Relaxed structures from a DFT study of Hf on Si's site at the triple Shockley stacking fault (5,3) on (0001) in SiC (P63mc); 4H polytype

They can include metastable forms, forms that only their symmetry keeps from distorting, and reference structures, such as a clean host or a free molecule. Many lattices were held, and may come from another functional. Learned potentials proposed many of the starting structures, and made any amorphous part.

A periodic cell with the fault and a point defect at one site (144 C, 1 Hf and 143 Si atoms), relaxed in r2SCAN:
288
Lattice="9.2277 -5.3276 0 0 10.6552 0 -1.538 -0.8879 30.1988" pbc="T T T"
Si 4.615 -2.664 0.014
Si 7.691 -2.664 0.015
Si 0.001 0 0.014
Si 3.077 -0.001 0.014
Si 6.153 -0.001 0.014
Si 1.538 2.664 0.014
Si 4.615 2.664 0.013
Si 7.691 2.664 0.014
Si 0.001 5.327 0.014
Si 3.077 5.328 0.014
Si 6.153 5.328 0.013
Si 1.539 7.991 0.015
C 4.616 -2.664 1.905
C 7.692 -2.664 1.906
C 0.002 0 1.905
C 3.078 0 1.905
C 6.154 0 1.905
C 1.54 2.664 1.905
C 4.616 2.664 1.905
C 7.692 2.664 1.905
C 0.002 5.328 1.905
C 3.078 5.328 1.905
C 6.154 5.328 1.905
C 1.54 7.992 1.906
Si 6.154 -3.552 2.529
Si 1.54 -0.888 2.529
Si 4.616 -0.888 2.529
Si 7.692 -0.888 2.529
Si 0.002 1.776 2.529
Si 3.078 1.776 2.529
Si 6.154 1.776 2.528
Si 1.54 4.44 2.529
Si 4.616 4.44 2.528
Si 7.692 4.44 2.529
Si 0.002 7.104 2.529
Si 3.078 7.104 2.529
C 6.154 -3.551 4.414
C 1.54 -0.888 4.414
C 4.616 -0.888 4.414
C 7.692 -0.888 4.414
C 0.002 1.776 4.414
C 3.078 1.776 4.414
C 6.154 1.776 4.413
C 1.54 4.44 4.414
C 4.616 4.44 4.414
C 7.692 4.44 4.414
C 0.002 7.104 4.414
C 3.078 7.104 4.414
Si 7.692 -4.439 5.044
Si 3.078 -1.776 5.045
Si 6.154 -1.776 5.044
Si 1.54 0.888 5.045
Si 4.616 0.888 5.044
Si 7.691 0.888 5.044
Si 0.002 3.552 5.045
Si 3.078 3.552 5.044
Si 6.154 3.552 5.044
Si 1.54 6.216 5.044
Si 4.616 6.216 5.044
Si 0.002 8.88 5.044
C 7.691 -4.44 6.936
C 3.077 -1.776 6.936
C 6.153 -1.776 6.935
C 1.539 0.888 6.936
C 4.615 0.888 6.935
C 7.691 0.888 6.935
C 0.001 3.552 6.936
C 3.077 3.551 6.935
C 6.153 3.552 6.935
C 1.539 6.215 6.936
C 4.615 6.215 6.935
C 0.001 8.879 6.936
Si 6.153 -3.552 7.559
Si 1.539 -0.888 7.56
Si 4.615 -0.888 7.559
Si 7.69 -0.888 7.559
Si 0.001 1.776 7.56
Si 3.077 1.776 7.559
Si 6.153 1.776 7.559
Si 1.539 4.439 7.559
Si 4.615 4.439 7.559
Si 7.691 4.44 7.559
Si 0.001 7.103 7.559
Si 3.077 7.103 7.559
C 6.152 -3.552 9.444
C 1.539 -0.888 9.445
C 4.614 -0.888 9.445
C 7.69 -0.888 9.445
C 0.001 1.776 9.445
C 3.076 1.775 9.445
C 6.152 1.775 9.445
C 1.539 4.439 9.445
C 4.614 4.439 9.445
C 7.691 4.44 9.445
C 0 7.103 9.444
C 3.076 7.103 9.445
Si 4.615 -2.664 10.07
Si 7.69 -2.664 10.07
Si 0.001 0 10.072
Si 3.077 0 10.072
Si 6.152 0 10.071
Si 1.539 2.663 10.072
Si 4.614 2.663 10.071
Si 7.69 2.663 10.07
Si 0.001 5.327 10.07
Si 3.077 5.326 10.071
Si 6.152 5.327 10.07
Si 1.538 7.991 10.07
C 4.615 -2.663 11.955
C 7.691 -2.665 11.955
C 0.002 0.001 11.959
C 3.076 0 11.959
C 6.151 0 11.959
C 1.539 2.663 11.959
C 4.614 2.663 11.959
C 7.69 2.663 11.955
C 0.001 5.327 11.955
C 3.076 5.326 11.959
C 6.152 5.327 11.955
C 1.538 7.992 11.955
Si 7.689 -4.441 12.581
Si 3.076 -1.777 12.582
Si 6.154 -1.777 12.58
Si 1.54 0.889 12.588
Si 4.612 0.889 12.587
Si 7.691 0.887 12.58
Si 3.077 3.549 12.587
Si 0 3.552 12.582
Si 6.152 3.552 12.582
Si 1.539 6.217 12.58
Si 4.614 6.217 12.58
Si -0.001 8.879 12.58
C 7.688 -4.442 14.465
C 3.076 -1.776 14.468
C 6.156 -1.777 14.465
C 1.54 0.889 14.479
C 4.613 0.889 14.478
C 7.693 0.886 14.465
C 3.076 3.55 14.478
C 0.001 3.552 14.468
C 6.152 3.552 14.468
C 1.539 6.219 14.465
C 4.614 6.219 14.465
C -0.003 8.878 14.465
Si 6.152 -3.552 15.093
Si 1.533 -0.893 15.09
Si 4.619 -0.893 15.089
Si 7.691 -0.888 15.095
Si -0.006 1.774 15.09
Si 3.076 1.776 15.118
Si 6.159 1.774 15.089
Si 1.537 4.447 15.089
Si 4.616 4.446 15.089
Si 7.689 4.439 15.095
Si 0 7.104 15.092
Si 3.076 7.105 15.095
C 6.152 -3.552 16.978
C 1.526 -0.899 16.969
C 4.625 -0.899 16.968
C 7.691 -0.888 16.984
C -0.015 1.771 16.969
C 3.076 1.776 17.037
C 6.167 1.771 16.968
C 7.689 4.439 16.984
C 1.534 4.455 16.968
C 4.618 4.455 16.968
C 0 7.104 16.978
C 3.076 7.104 16.984
Si 4.617 -2.672 17.617
Si 7.681 -2.663 17.617
Si 3.076 -0.053 17.595
Si 0 0 17.611
Si 6.152 0 17.611
Si 1.492 2.69 17.594
Si 4.659 2.69 17.594
Si 7.698 2.665 17.617
Si -0.005 5.335 17.617
Si 3.076 5.328 17.611
Si 6.157 5.335 17.617
Si 1.534 7.983 17.617
C 3.075 -0.218 19.439
C 1.349 2.772 19.439
C 4.802 2.772 19.438
C 4.624 -2.7 19.512
C 7.653 -2.656 19.512
C 0.006 0.004 19.507
C 6.145 0.004 19.508
C 7.725 2.672 19.512
C 3.076 5.319 19.507
C -0.026 5.354 19.512
C 6.177 5.354 19.512
C 1.526 7.956 19.512
Si 6.151 -3.552 20.145
Si 1.523 -0.935 20.134
Si 4.627 -0.935 20.134
Si 7.682 -0.885 20.137
Si -0.048 1.786 20.134
Hf 3.076 1.776 20.072
Si 6.199 1.787 20.134
Si 7.696 4.443 20.137
Si 1.504 4.475 20.134
Si 4.647 4.475 20.134
Si -0.001 7.103 20.145
Si 3.075 7.095 20.137
C 6.151 -3.553 22.034
C 1.535 -0.891 22.028
C 4.614 -0.891 22.027
C 7.687 -0.888 22.027
C -0.004 1.775 22.028
C 6.153 1.775 22.028
C 1.536 4.441 22.027
C 4.614 4.441 22.027
C 7.69 4.44 22.027
C -0.001 7.103 22.034
C 3.075 7.101 22.027
C 3.075 1.775 22.186
Si 7.687 -4.441 22.66
Si 3.075 -1.778 22.656
Si 6.152 -1.777 22.66
Si 1.528 0.882 22.686
Si 4.622 0.882 22.686
Si 7.691 0.886 22.66
Si -0.002 3.552 22.656
Si 3.075 3.562 22.686
Si 6.152 3.552 22.656
Si 1.537 6.217 22.66
Si 4.613 6.217 22.66
Si -0.003 8.878 22.66
C 7.688 -4.442 24.548
C 3.076 -1.776 24.544
C 6.154 -1.776 24.547
C 7.691 0.885 24.548
C 0 3.551 24.545
C 6.151 3.551 24.544
C 1.539 6.217 24.548
C 4.613 6.217 24.548
C -0.002 8.879 24.548
C 1.524 0.88 24.568
C 4.627 0.88 24.568
C 3.076 3.567 24.568
Si 4.615 -2.663 25.178
Si 7.69 -2.666 25.178
Si -0.007 -0.004 25.189
Si 3.076 -0.001 25.183
Si 6.158 -0.004 25.189
Si 1.537 2.664 25.183
Si 4.615 2.664 25.183
Si 7.689 2.662 25.178
Si 0.002 5.327 25.178
Si 3.076 5.335 25.189
Si 6.15 5.327 25.178
Si 1.537 7.992 25.178
C 4.615 -2.663 27.071
C 7.691 -2.666 27.071
C -0.004 -0.003 27.078
C 3.076 -0.001 27.074
C 6.156 -0.003 27.078
C 1.538 2.663 27.074
C 4.614 2.664 27.074
C 7.689 2.662 27.071
C 0.002 5.327 27.071
C 3.076 5.332 27.078
C 6.151 5.327 27.071
C 1.537 7.992 27.071
Si 7.688 -4.441 27.698
Si 3.076 -1.776 27.696
Si 6.154 -1.777 27.697
Si 1.537 0.887 27.697
Si 4.615 0.887 27.696
Si 7.692 0.887 27.697
Si 0.001 3.551 27.696
Si 3.076 3.553 27.696
Si 6.152 3.551 27.696
Si 1.538 6.217 27.697
Si 4.614 6.217 27.697
Si -0.001 8.878 27.697
C 7.69 -4.44 29.582
C 3.077 -1.776 29.581
C 6.153 -1.777 29.582
C 1.538 0.888 29.582
C 4.615 0.887 29.582
C 7.692 0.888 29.583
C 0.001 3.552 29.581
C 3.077 3.552 29.582
C 6.153 3.552 29.581
C 1.538 6.216 29.582
C 4.615 6.216 29.582
C 0.001 8.878 29.582

A periodic cell with the fault and a point defect at one site (144 C, 1 Hf and 143 Si atoms), relaxed in r2SCAN:
288
Lattice="9.2277 -5.3276 0 0 10.6552 0 -1.538 -0.8879 30.1988" pbc="T T T"
Si 7.682 -2.663 0.004
Si 0 0 -0.002
Si 6.153 0 -0.002
Si 9.223 0.007 0.004
Si 7.699 2.665 0.004
Si 3.077 5.328 -0.002
Si 6.157 5.335 0.004
Si 1.535 7.983 0.004
Si 4.618 7.983 0.004
C 3.076 -0.217 1.825
C 1.35 2.772 1.825
C 4.802 2.772 1.825
C 4.625 -2.699 1.899
C 7.654 -2.656 1.899
C 0.007 0.004 1.895
C 6.146 0.004 1.895
C 7.726 2.672 1.899
C 3.076 5.32 1.895
C -0.025 5.355 1.899
C 6.177 5.355 1.899
C 1.528 7.956 1.899
Si 6.152 -3.551 2.531
Si 1.525 -0.935 2.52
Si 4.628 -0.935 2.52
Si 7.684 -0.885 2.524
Si -0.047 1.787 2.52
Hf 3.076 1.776 2.461
Si 6.2 1.787 2.52
Si 7.697 4.443 2.524
Si 1.505 4.475 2.52
Si 4.648 4.475 2.52
Si 0.001 7.103 2.531
Si 3.076 7.096 2.524
C 6.152 -3.552 4.418
C 1.537 -0.89 4.413
C 4.615 -0.89 4.414
C 7.689 -0.887 4.414
C -0.002 1.776 4.413
C 6.155 1.776 4.413
C 1.537 4.442 4.414
C 4.616 4.442 4.413
C 7.691 4.44 4.414
C 0 7.103 4.418
C 3.076 7.102 4.414
C 3.076 1.776 4.574
Si 3.076 -1.777 5.049
Si -0.001 3.552 5.049
Si 6.153 3.552 5.048
Si 7.688 -4.44 5.051
Si 6.153 -1.778 5.051
Si 1.528 0.882 5.077
Si 4.625 0.882 5.077
Si 7.692 0.888 5.05
Si 3.076 3.564 5.077
Si 1.537 6.217 5.051
Si 4.615 6.217 5.05
Si -0.001 8.878 5.051
C 7.687 -4.441 6.943
C 3.076 -1.774 6.944
C 6.153 -1.778 6.943
C 7.691 0.886 6.943
C 0.001 3.55 6.943
C 6.15 3.551 6.943
C 1.537 6.217 6.943
C 4.613 6.217 6.943
C -0.002 8.878 6.943
C 1.524 0.88 6.964
C 4.627 0.88 6.964
C 3.075 3.567 6.964
Si 6.151 -3.552 7.568
Si 1.534 -0.892 7.576
Si 4.617 -0.892 7.576
Si 7.69 -0.889 7.568
Si -0.005 1.774 7.576
Si 3.076 1.776 7.565
Si 6.156 1.775 7.576
Si 1.536 4.444 7.576
Si 4.615 4.444 7.576
Si 7.689 4.439 7.568
Si -0.001 7.103 7.568
Si 3.075 7.104 7.568
C 6.151 -3.552 9.455
C 1.537 -0.892 9.46
C 4.613 -0.892 9.46
C 7.688 -0.888 9.455
C -0.004 1.777 9.46
C 3.075 1.775 9.455
C 6.154 1.777 9.46
C 1.534 4.441 9.46
C 4.616 4.441 9.46
C 7.69 4.44 9.455
C -0.001 7.103 9.455
C 3.075 7.102 9.455
Si 4.613 -2.666 10.084
Si 7.687 -2.663 10.084
Si -0.001 0 10.083
Si 3.075 -0.001 10.082
Si 6.151 0 10.083
Si 1.537 2.663 10.082
Si 4.614 2.664 10.082
Si 7.691 2.664 10.084
Si -0.002 5.328 10.084
Si 3.075 5.327 10.083
Si 6.153 5.328 10.084
Si 1.537 7.989 10.084
C 4.613 -2.665 11.97
C 7.688 -2.664 11.97
C -0.001 0 11.97
C 3.075 -0.001 11.969
C 6.151 0 11.97
C 1.537 2.663 11.969
C 4.613 2.664 11.969
C 7.69 2.664 11.97
C -0.002 5.328 11.97
C 3.075 5.327 11.97
C 6.152 5.328 11.97
C 1.537 7.99 11.97
Si 7.689 -4.44 12.595
Si 3.075 -1.777 12.595
Si 6.15 -1.776 12.596
Si 1.538 0.888 12.595
Si 4.613 0.888 12.595
Si 7.689 0.888 12.595
Si -0.001 3.552 12.595
Si 3.075 3.551 12.595
Si 6.152 3.552 12.595
Si 1.537 6.215 12.596
Si 4.614 6.215 12.596
Si 0 8.879 12.595
C 7.69 -4.44 14.482
C 3.076 -1.776 14.482
C 6.151 -1.776 14.482
C 1.538 0.888 14.481
C 4.613 0.888 14.481
C 7.689 0.888 14.482
C -0.001 3.552 14.482
C 3.075 3.552 14.481
C 6.152 3.552 14.481
C 1.537 6.215 14.482
C 4.614 6.215 14.482
C 0 8.879 14.482
Si 6.152 -3.552 15.107
Si 1.538 -0.888 15.107
Si 4.613 -0.888 15.107
Si 7.689 -0.888 15.107
Si 0 1.776 15.107
Si 3.076 1.776 15.106
Si 6.151 1.776 15.106
Si 1.538 4.439 15.107
Si 4.614 4.439 15.106
Si 7.69 4.44 15.107
Si 0 7.103 15.107
Si 3.076 7.103 15.107
C 6.152 -3.552 16.992
C 1.538 -0.888 16.992
C 4.614 -0.888 16.992
C 7.69 -0.888 16.992
C 0 1.776 16.992
C 3.076 1.776 16.992
C 6.152 1.776 16.992
C 1.538 4.44 16.992
C 4.614 4.44 16.992
C 7.69 4.44 16.992
C 0 7.104 16.992
C 3.076 7.103 16.992
Si 4.614 -2.664 17.622
Si 7.69 -2.664 17.622
Si 0 0 17.622
Si 3.076 0 17.622
Si 6.152 0 17.622
Si 1.538 2.664 17.622
Si 4.614 2.664 17.622
Si 7.69 2.664 17.622
Si 0 5.328 17.622
Si 3.076 5.327 17.622
Si 6.152 5.327 17.622
Si 1.538 7.992 17.622
C 4.614 -2.664 19.513
C 7.69 -2.664 19.513
C 0 0 19.514
C 3.076 0 19.514
C 6.152 0 19.513
C 1.538 2.664 19.514
C 4.614 2.664 19.513
C 7.69 2.664 19.513
C 0 5.328 19.513
C 3.076 5.328 19.513
C 6.152 5.328 19.513
C 1.538 7.992 19.513
Si 6.152 -3.552 20.137
Si 1.538 -0.888 20.137
Si 4.614 -0.888 20.137
Si 7.69 -0.888 20.137
Si 0 1.776 20.137
Si 3.076 1.776 20.137
Si 6.152 1.776 20.137
Si 1.538 4.44 20.137
Si 4.614 4.439 20.137
Si 7.69 4.44 20.137
Si 0 7.104 20.137
Si 3.076 7.104 20.137
C 6.152 -3.553 22.022
C 1.537 -0.888 22.023
C 4.614 -0.888 22.022
C 7.69 -0.889 22.022
C 0 1.775 22.023
C 3.075 1.775 22.023
C 6.151 1.775 22.022
C 1.538 4.439 22.022
C 4.613 4.439 22.022
C 7.689 4.439 22.022
C -0.001 7.104 22.022
C 3.076 7.104 22.022
Si 7.69 -4.441 22.648
Si 3.076 -1.776 22.649
Si 6.152 -1.777 22.647
Si 1.538 0.888 22.649
Si 4.613 0.887 22.649
Si 7.689 0.888 22.647
Si 0 3.551 22.649
Si 3.075 3.551 22.649
Si 6.151 3.551 22.647
Si 1.538 6.216 22.647
Si 4.613 6.215 22.647
Si -0.001 8.88 22.649
C 7.69 -4.441 24.535
C 3.076 -1.775 24.535
C 6.152 -1.777 24.531
C 1.538 0.888 24.536
C 4.613 0.887 24.535
C 7.69 0.888 24.531
C 0.001 3.551 24.535
C 3.075 3.551 24.535
C 6.151 3.551 24.531
C 1.538 6.216 24.531
C 4.614 6.215 24.531
C -0.001 8.88 24.535
Si 4.616 -2.665 25.162
Si 7.689 -2.664 25.164
Si 0.002 0.001 25.168
Si 3.074 0.001 25.168
Si 6.153 -0.002 25.162
Si 1.538 2.662 25.168
Si 4.614 2.664 25.164
Si 7.688 2.663 25.162
Si 0 5.329 25.162
Si 3.075 5.329 25.162
Si 6.15 5.326 25.162
Si 1.538 7.991 25.164
C 4.618 -2.665 27.051
C 7.69 -2.664 27.055
C 0.002 0.001 27.064
C 3.075 0.001 27.064
C 6.155 -0.003 27.051
C 1.538 2.662 27.064
C 4.614 2.664 27.055
C 7.686 2.662 27.051
C 0.001 5.331 27.051
C 3.075 5.331 27.051
C 6.149 5.325 27.051
C 1.538 7.991 27.055
Si 7.683 -4.442 27.674
Si 3.081 -1.781 27.675
Si 6.153 -1.777 27.681
Si 1.538 0.888 27.702
Si 4.621 0.886 27.674
Si 7.69 0.888 27.678
Si -0.001 3.558 27.675
Si 3.078 3.558 27.674
Si 6.151 3.551 27.681
Si 1.538 6.217 27.681
Si 4.614 6.215 27.678
Si -0.005 8.874 27.675
C 7.675 -4.444 29.553
C 3.088 -1.787 29.554
C 6.153 -1.776 29.569
C 1.538 0.888 29.621
C 4.629 0.883 29.553
C 7.69 0.888 29.563
C -0.003 3.567 29.553
C 3.08 3.567 29.553
C 6.152 3.551 29.569
C 1.539 6.216 29.569
C 4.615 6.215 29.562
C -0.011 8.868 29.553
Si 1.538 -0.94 30.18
Si -0.045 1.802 30.18
Si 3.122 1.802 30.18

A periodic cell with the fault and a point defect at one site (144 C, 1 Hf and 143 Si atoms), relaxed in r2SCAN:
288
Lattice="9.2277 -5.3276 0 0 10.6552 0 -1.538 -0.8879 30.1988" pbc="T T T"
Si 4.623 -2.667 0.007
Si 7.684 -2.618 0
Hf 0.001 0.001 0.009
Si 3.119 -0.014 0.001
Si 6.153 0.002 0.007
Si 7.656 2.637 0.001
Si 1.547 2.71 0.001
Si 4.607 2.661 0.007
Si 0.001 5.339 0.007
Si 3.077 5.329 0.007
Si 6.111 5.313 0.001
Si 1.574 7.964 0.001
C 4.618 -2.663 1.902
C 7.695 -2.658 1.903
C 3.08 -0.002 1.904
C 6.154 0.002 1.904
C 1.538 2.669 1.903
C 4.614 2.665 1.902
C 7.688 2.666 1.904
C 0.002 5.332 1.902
C 3.078 5.33 1.904
C 6.153 5.326 1.904
C 1.544 7.994 1.904
C 0.002 0.002 2.097
Si 6.155 -3.55 2.527
Si 4.619 -0.888 2.532
Si 7.693 -0.882 2.532
Si 3.077 1.777 2.527
Si 6.15 1.777 2.532
Si 1.54 4.446 2.532
Si 4.613 4.439 2.532
Si 0.002 7.107 2.527
Si 3.082 7.104 2.532
Si 1.557 -0.895 2.574
Si 0.002 1.797 2.574
Si 7.675 4.432 2.574
C 6.156 -3.551 4.417
C 4.618 -0.888 4.42
C 7.693 -0.883 4.42
C 3.076 1.777 4.417
C 6.151 1.777 4.42
C 1.539 4.445 4.42
C 4.614 4.439 4.42
C 0.002 7.108 4.417
C 3.082 7.105 4.42
C 1.556 -0.895 4.451
C 0.002 1.796 4.451
C 7.676 4.433 4.451
Si 7.69 -4.437 5.061
Si 3.088 -1.779 5.066
Si 6.157 -1.774 5.05
Si 1.542 0.891 5.061
Si 4.614 0.888 5.05
Si 7.691 0.892 5.05
Si 6.144 3.548 5.066
Si 0.002 3.565 5.066
Si 3.075 3.553 5.051
Si 1.542 6.22 5.05
Si 4.618 6.215 5.05
Si 0.002 8.879 5.061
C 6.155 -1.775 6.943
C 4.614 0.888 6.943
C 7.69 0.891 6.943
C 3.075 3.553 6.944
C 1.54 6.219 6.943
C 4.616 6.215 6.944
C 7.69 -4.438 6.95
C 3.083 -1.778 6.953
C 1.54 0.889 6.95
C 6.147 3.55 6.953
C 0.001 3.56 6.954
C 0.001 8.88 6.95
Si 6.153 -3.55 7.57
Si 1.541 -0.888 7.571
Si 4.618 -0.888 7.572
Si 7.69 -0.884 7.572
Si 0.001 1.779 7.572
Si 3.078 1.777 7.57
Si 6.151 1.775 7.572
Si 1.54 4.444 7.572
Si 4.612 4.44 7.572
Si 7.689 4.44 7.572
Si 0.001 7.104 7.57
Si 3.079 7.103 7.572
C 6.152 -3.551 9.456
C 1.539 -0.888 9.456
C 4.616 -0.887 9.457
C 7.689 -0.887 9.457
C 0.001 1.777 9.456
C 3.077 1.777 9.456
C 6.152 1.775 9.457
C 1.539 4.441 9.457
C 4.613 4.44 9.457
C 7.69 4.44 9.457
C 0.001 7.103 9.456
C 3.077 7.103 9.457
Si 4.614 -2.663 10.082
Si 7.69 -2.663 10.082
Si 0.001 0 10.082
Si 3.077 0.001 10.082
Si 6.152 0 10.084
Si 1.539 2.665 10.082
Si 4.615 2.664 10.082
Si 7.69 2.664 10.082
Si 0.001 5.328 10.082
Si 3.077 5.328 10.084
Si 6.152 5.328 10.082
Si 1.539 7.991 10.082
C 4.614 -2.664 11.968
C 7.69 -2.664 11.968
C 0 0 11.967
C 3.076 0 11.967
C 6.152 0 11.969
C 1.538 2.664 11.967
C 4.614 2.664 11.968
C 7.69 2.664 11.967
C 0 5.328 11.968
C 3.076 5.328 11.969
C 6.152 5.328 11.967
C 1.538 7.991 11.968
Si 7.69 -4.44 12.593
Si 3.076 -1.776 12.593
Si 6.152 -1.776 12.594
Si 1.538 0.888 12.593
Si 4.614 0.888 12.593
Si 7.69 0.888 12.593
Si 0 3.552 12.593
Si 3.076 3.552 12.594
Si 6.152 3.552 12.593
Si 1.538 6.215 12.594
Si 4.614 6.216 12.593
Si 0 8.879 12.593
C 7.69 -4.44 14.479
C 3.076 -1.776 14.479
C 6.152 -1.776 14.479
C 1.538 0.888 14.479
C 4.614 0.888 14.479
C 7.69 0.888 14.479
C 0 3.551 14.479
C 3.076 3.551 14.479
C 6.152 3.552 14.479
C 1.538 6.215 14.479
C 4.614 6.215 14.479
C 0 8.879 14.479
Si 6.152 -3.552 15.104
Si 1.538 -0.888 15.104
Si 4.614 -0.888 15.104
Si 7.69 -0.888 15.104
Si 0 1.775 15.104
Si 3.076 1.776 15.104
Si 6.152 1.776 15.104
Si 1.538 4.439 15.104
Si 4.614 4.439 15.104
Si 7.69 4.439 15.104
Si 0 7.103 15.104
Si 3.076 7.103 15.104
C 6.152 -3.552 16.989
C 1.537 -0.888 16.989
C 4.614 -0.888 16.989
C 7.69 -0.888 16.989
C 0 1.775 16.989
C 3.076 1.775 16.989
C 6.152 1.776 16.989
C 1.538 4.439 16.989
C 4.614 4.439 16.989
C 7.69 4.439 16.989
C 0 7.103 16.989
C 3.076 7.103 16.989
Si 4.614 -2.665 17.618
Si 7.69 -2.664 17.619
Si 0 -0.001 17.619
Si 3.075 -0.001 17.618
Si 6.152 0 17.618
Si 1.537 2.663 17.619
Si 4.614 2.663 17.619
Si 7.689 2.663 17.619
Si -0.001 5.327 17.618
Si 3.076 5.327 17.618
Si 6.152 5.327 17.619
Si 1.538 7.991 17.619
C 4.613 -2.665 19.509
C 7.689 -2.664 19.51
C -0.001 -0.001 19.51
C 3.075 -0.001 19.509
C 6.151 0 19.509
C 1.537 2.663 19.509
C 4.613 2.663 19.51
C 7.689 2.663 19.51
C -0.001 5.327 19.509
C 3.076 5.327 19.509
C 6.151 5.327 19.51
C 1.537 7.991 19.51
Si 6.151 -3.553 20.133
Si 1.537 -0.889 20.133
Si 4.613 -0.889 20.13
Si 7.689 -0.888 20.132
Si -0.001 1.775 20.133
Si 3.074 1.775 20.132
Si 6.151 1.775 20.133
Si 1.537 4.439 20.13
Si 4.613 4.439 20.133
Si 7.689 4.439 20.134
Si -0.001 7.103 20.133
Si 3.075 7.102 20.132
C 6.15 -3.552 22.019
C 1.537 -0.889 22.019
C 4.612 -0.889 22.013
C 7.688 -0.888 22.017
C -0.001 1.775 22.019
C 3.074 1.775 22.017
C 6.15 1.775 22.019
C 1.537 4.439 22.013
C 4.612 4.439 22.019
C 7.688 4.439 22.02
C -0.001 7.103 22.019
C 3.075 7.102 22.017
Si 7.689 -4.44 22.645
Si 3.077 -1.776 22.641
Si 6.149 -1.775 22.641
Si 1.537 0.887 22.645
Si 4.612 0.885 22.641
Si 7.688 0.887 22.645
Si 0 3.553 22.641
Si 3.072 3.551 22.641
Si 6.15 3.551 22.645
Si 1.537 6.213 22.641
Si 4.613 6.215 22.644
Si -0.001 8.879 22.645
C 7.689 -4.437 24.531
C 3.08 -1.776 24.525
C 6.149 -1.772 24.525
C 1.537 0.888 24.531
C 4.611 0.884 24.525
C 7.689 0.888 24.531
C 0.002 3.556 24.525
C 3.07 3.552 24.525
C 6.149 3.55 24.531
C 1.539 6.211 24.525
C 4.613 6.215 24.531
C 0.002 8.878 24.531
Si 7.689 -2.652 25.149
Si 4.603 2.658 25.149
Si 1.547 7.986 25.149
Si 4.616 -2.664 25.161
Si 0 0 25.161
Si 3.074 -0.002 25.161
Si 6.15 0.002 25.161
Si 1.535 2.664 25.161
Si 7.689 2.663 25.161
Si 0.001 5.33 25.161
Si 3.077 5.325 25.161
Si 6.151 5.328 25.161
C 7.69 -2.637 27.028
C 4.592 2.652 27.028
C 1.561 7.98 27.028
C 4.621 -2.664 27.055
C -0.001 0 27.056
C 3.071 -0.005 27.056
C 6.15 0.008 27.055
C 1.531 2.663 27.056
C 7.69 2.666 27.056
C 0.003 5.335 27.055
C 3.081 5.323 27.056
C 6.153 5.328 27.056
Si 7.69 -4.404 27.652
Si 3.085 -1.781 27.68
Si 6.153 -1.765 27.68
Si 1.535 0.887 27.684
Si 4.605 0.885 27.68
Si 7.69 0.892 27.684
Si 3.068 3.547 27.68
Si 6.122 3.535 27.652
Si -0.001 3.563 27.68
Si 1.547 6.212 27.68
Si 4.617 6.215 27.684
Si 0.031 8.863 27.652
C 7.691 -4.247 29.503
C 5.987 3.457 29.503
C 0.167 8.785 29.503
C 3.109 -1.784 29.57
C 6.146 -1.742 29.57
C 1.532 0.885 29.575
C 4.59 0.867 29.57
C 7.691 0.898 29.574
C 3.045 3.543 29.57
C 0.009 3.586 29.57
C 1.564 6.194 29.57
C 4.622 6.213 29.574
